Relaxed structures: amorphous Si90Zr10 oxynitride with 76% N

A learned potential made each cell by melting and quenching, and DFT then relaxed it at 0 K.

A cell of the glass, with its volume free (N44O14Si36Zr4), relaxed in r2SCAN+rVV10:
98
Lattice="10.4227 0 0 0 10.4227 0 0 0 10.4227" pbc="T T T"
Si 3.723 0.434 0.025
Si 8.135 5.257 0.105
O 6.643 6.338 0.14
N 2.824 6.634 0.072
Si 5.841 9.726 0.141
O 9.59 4.325 0.182
Si 0.522 3.463 0.388
N 3.234 1.897 0.621
N 2.014 4.283 0.601
O 8.904 6.649 0.551
Si 10.397 7.106 0.731
O 4.64 4.053 0.845
N 0.309 8.731 1.102
Si 9.022 1.502 1.33
O 7.37 4.456 1.331
N 4.858 10.403 1.399
Si 2.356 5.767 1.472
N 0.156 2.301 1.66
N 0.761 6.241 1.98
Zr 5.613 5.699 2.063
N 7.54 1.979 2.161
N 9.021 0.105 2.285
Zr 4.364 2.332 2.406
Si 10.298 9.51 2.536
N 3.549 6.058 2.633
Si 7.36 3.549 2.673
Si 4.955 9.812 3.035
N 1.266 10.407 3.041
Si 1.101 1.753 3.055
O 5.783 3.828 3.123
N 7.494 6.194 3.347
N 6.485 9.067 3.279
N 2.56 2.607 3.497
Si 0.379 6.902 3.52
N 9.776 8.282 3.624
N 3.702 8.905 3.611
Zr 7.498 0.414 3.668
N 4.961 0.905 3.869
N 8.535 3.907 3.86
O 5.279 6.862 3.995
Si 3.584 7.199 3.992
Si 6.777 7.562 4.035
Si 2.211 9.499 4.182
N 1.776 7.678 4.251
N 0.159 1.899 4.538
Si 8.427 5.462 4.624
Si 9.095 2.605 4.698
N 10.104 5.934 4.751
O 2.346 4.92 5.003
Si 2.66 3.358 5.104
Si 9.292 8.306 5.306
O 8.873 9.926 5.326
N 7.891 1.738 5.415
N 2.402 0.313 5.465
Si 4.185 1.014 5.477
N 7.684 7.702 5.512
O 3.606 7.111 5.737
N 4.139 2.753 5.809
Si 1.019 1.328 6.015
Zr 1.368 6.351 6.048
N 7.75 5.227 6.345
N 5.142 0.162 6.501
Si 8.599 0.626 6.514
N 1.636 2.838 6.475
N 10.323 7.916 6.632
O 4.521 5.147 6.991
Si 7.38 6.834 6.968
N 10.158 1.008 7.154
Si 4.369 6.759 7.164
Si 4.61 3.565 7.282
O 6.167 3.178 7.628
Si 7.581 4.053 7.623
O 8.831 3.031 7.709
N 5.897 7.237 7.745
N 7.615 0.195 7.86
Si 5.9 0.373 7.876
N 1.477 5.209 7.901
Si 1.812 3.532 8.028
N 3.151 7.387 8.197
Si 9.787 7.958 8.239
N 8.211 7.382 8.376
Si 9.806 2.041 8.581
N 3.477 3.359 8.619
O 7.639 4.785 9.045
Si 1.999 6.357 8.997
N 9.972 9.498 9.011
N 0.785 2.751 9.199
N 5.179 0.445 9.401
N 0.603 7.342 9.434
Si 6.664 7.593 9.414
Si 8.462 10.219 9.369
Si 3.549 8.028 9.778
N 8.941 1.337 9.996
Si 0.909 9.13 9.999
N 2.608 9.555 9.995
N 5.134 8.234 10.18
N 7.387 9.202 10.198
Si 3.413 3.448 10.355

A cell of the glass, with its volume free (N44O14Si36Zr4), relaxed in r2SCAN+rVV10:
98
Lattice="10.5805 0 0 0 10.5805 0 0 0 10.5805" pbc="T T T"
O 4.86 0.087 0.226
Si 3.669 6.72 0.169
O 2.039 6.766 0.239
Si 2.117 2.306 0.324
Si 4.596 3.889 0.612
Si 5.287 9.128 0.618
N 4.57 5.506 0.927
N 0.761 9.267 1.044
O 8.014 3.987 1.123
N 10.306 6.404 1.092
N 4.015 8.127 1.092
Si 1.071 7.468 1.322
Si 7.631 10.384 1.638
N 5.354 3.132 1.804
O 1.962 2.24 1.955
N 6.199 9.471 2.098
Zr 9.22 5.023 2.239
N 7.498 6.472 2.332
N 8.816 9.302 2.285
Si 10.494 9.847 2.473
N 7.666 1.26 2.6
O 10.54 3.638 2.746
Si 3.537 7.967 2.737
N 1.921 7.327 2.812
Si 6.233 2.264 2.922
Si 8.128 7.876 2.923
N 10.333 0.921 2.978
Zr 5.825 5.412 2.967
Si 0.806 2.325 3.169
N 3.51 9.633 3.29
Si 5.201 10.054 3.449
O 5.325 1.079 3.637
N 4.526 6.945 3.703
Si 8.819 1.075 3.895
N 6.708 3.58 3.894
N 0.326 9.117 3.956
Si 1.341 7.805 4.34
O 8.94 4.921 4.467
N 8.801 7.671 4.464
N 1.23 2.471 4.889
N 5.242 9.234 5.032
N 8.971 2.355 5.073
Si 7.843 3.636 5.098
O 0.511 6.542 5.125
Si 9.629 9.078 5.11
Si 3.449 9.568 5.056
N 8.467 10.351 5.056
N 6.474 6.278 5.188
Si 9.456 6.305 5.218
Si 5.267 7.474 5.211
N 2.391 8.338 5.553
N 3.403 0.537 5.903
Si 10.393 2.373 6.046
Si 2.052 1.561 6.153
Si 7.551 10.271 6.539
O 6.232 0.65 6.64
Si 7.231 5.811 6.602
N 0.513 0.908 6.69
N 7.243 3.984 6.658
N 10.261 8.813 6.657
N 8.948 6.017 6.784
N 4.61 7.406 6.855
O 7.174 8.747 7.015
Si 4.666 0.498 7.118
O 2.408 2.66 7.369
Zr 1.336 7.741 7.443
N 10.283 3.374 7.51
Si 10.469 10.214 7.706
N 4.498 4.323 7.779
N 8.627 0.008 7.917
Si 9.852 5.039 7.906
Si 4.68 6.022 7.865
Si 6.223 4.173 8.006
N 6.411 5.908 8.096
N 4.107 9.846 8.235
N 4.54 1.636 8.419
Si 3.6 3.038 8.414
Si 4.669 8.282 8.415
N 0.464 6.126 8.526
N 1.108 9.284 8.696
N 3.785 6.899 9.046
Zr 7.709 8.698 8.985
Si 10.372 2.487 9.082
N 10.438 0.707 9.43
N 8.999 5.008 9.432
Si 3.942 0.439 9.525
Si 8.67 0.75 9.496
N 8.722 2.416 9.574
O 6.44 3.66 9.563
O 9.193 7.739 9.726
N 5.851 8.428 9.727
Si 9.991 6.347 9.945
Si 8.007 3.813 10.114
Si 1.069 10.187 10.134
N 2.382 0.735 10.217
O 0.814 3.049 10.206
N 3.386 3.245 10.172
N 7.795 10.381 10.522
